Relaxed surfaces of Zr2InN (P63/mmc)

Miller indices refer to the conventional cell with roughly a = 3.3 Å, c = 14.9 Å. A slab's termination, or an adsorbate's site, needn't be the most stable one. Unless it was free, the lattice is the bulk crystal's, which may come from another functional.

A (10-10) slab (6 In, 6 N and 12 Zr atoms), relaxed in r2SCAN:
24
Lattice="3.2897 0 0 0 14.9155 0 0 0 24.4964" pbc="T T F"
In 1.645 3.729 7.6
Zr 0 1.295 8.633
Zr 0 6.163 8.633
N 1.645 0.006 9.343
N 1.645 7.452 9.343
Zr 0 8.603 10.352
Zr 0 13.77 10.352
In 0 3.729 10.482
In 1.645 11.187 11.093
Zr 1.645 1.291 11.329
Zr 1.645 6.166 11.329
N 0 0 12.248
N 0 7.458 12.248
Zr 1.645 8.749 13.167
Zr 1.645 13.624 13.167
In 1.645 3.729 13.403
In 0 11.187 14.015
Zr 0 1.145 14.145
Zr 0 6.312 14.145
N 1.645 7.463 15.154
N 1.645 14.91 15.154
Zr 0 8.752 15.864
Zr 0 13.621 15.864
In 1.645 11.187 16.896

A (10-10) slab with F added as an adsorbate (1 F, 12 In, 12 N and 24 Zr atoms), relaxed in r2SCAN with the first 26 atoms held:
49
Lattice="6.5793 0 0 0 14.9155 0 0 0 24.4964" pbc="T T F"
In 1.645 3.729 6.35
In 4.934 3.729 6.35
Zr 0 1.295 7.383
Zr 3.29 1.295 7.383
Zr 0 6.163 7.383
Zr 3.29 6.163 7.383
N 1.645 0.006 8.093
N 4.934 0.006 8.093
N 1.645 7.452 8.093
N 4.934 7.452 8.093
Zr 0 8.603 9.102
Zr 3.29 8.603 9.102
Zr 0 13.77 9.102
Zr 3.29 13.77 9.102
In 0 3.729 9.232
In 3.29 3.729 9.232
In 1.645 11.187 9.843
In 4.934 11.187 9.843
Zr 1.645 1.291 10.079
Zr 4.934 1.291 10.079
Zr 1.645 6.166 10.079
Zr 4.934 6.166 10.079
N 0 0 10.998
N 3.29 0 10.998
N 0 7.458 10.998
N 3.29 7.458 10.998
Zr 1.645 8.742 11.935
Zr 4.934 8.73 11.949
Zr 1.645 13.603 11.945
Zr 4.934 13.624 11.928
In 1.645 3.733 12.139
In 4.934 3.721 12.137
In 3.315 11.149 12.798
In 6.554 11.149 12.798
Zr 0.004 1.175 12.881
Zr 3.286 1.175 12.881
Zr 3.296 6.285 12.867
Zr 6.573 6.285 12.867
N 1.645 7.375 13.767
N 1.645 0.033 13.893
N 4.934 0.046 13.88
N 4.934 7.48 13.903
Zr 3.311 13.678 14.606
Zr 6.558 13.678 14.606
Zr 0.07 8.631 14.756
Zr 3.22 8.631 14.756
In 1.645 11.333 15.465
In 4.934 11.145 15.626
F 1.645 8.254 16.222

A (10-10) slab with F added as an adsorbate (1 F, 12 In, 12 N and 24 Zr atoms), relaxed in r2SCAN with the first 26 atoms held:
49
Lattice="6.5793 0 0 0 14.9155 0 0 0 24.4964" pbc="T T F"
In 1.645 3.729 6.35
In 4.934 3.729 6.35
Zr 0 1.295 7.383
Zr 3.29 1.295 7.383
Zr 0 6.163 7.383
Zr 3.29 6.163 7.383
N 1.645 0.006 8.093
N 4.934 0.006 8.093
N 1.645 7.452 8.093
N 4.934 7.452 8.093
Zr 0 8.603 9.102
Zr 3.29 8.603 9.102
Zr 0 13.77 9.102
Zr 3.29 13.77 9.102
In 0 3.729 9.232
In 3.29 3.729 9.232
In 1.645 11.187 9.843
In 4.934 11.187 9.843
Zr 1.645 1.291 10.079
Zr 4.934 1.291 10.079
Zr 1.645 6.166 10.079
Zr 4.934 6.166 10.079
N 0 0 10.998
N 3.29 0 10.998
N 0 7.458 10.998
N 3.29 7.458 10.998
Zr 1.643 8.739 11.915
Zr 4.936 8.739 11.915
Zr 1.64 13.608 11.927
Zr 4.94 13.608 11.927
In 1.641 3.734 12.159
In 4.938 3.734 12.159
In 3.29 11.178 12.735
In 0 11.125 12.815
Zr 0 1.161 12.888
Zr 3.29 1.16 12.889
Zr 0 6.313 12.883
Zr 3.29 6.301 12.892
N 1.649 0.014 13.887
N 4.93 0.014 13.887
N 1.644 7.487 13.87
N 4.935 7.487 13.87
Zr 3.29 8.767 14.59
Zr 3.29 13.629 14.594
Zr 0 13.664 14.612
Zr 0 8.542 14.951
In 1.643 11.2 15.581
In 4.936 11.2 15.581
F 0 7.562 16.613
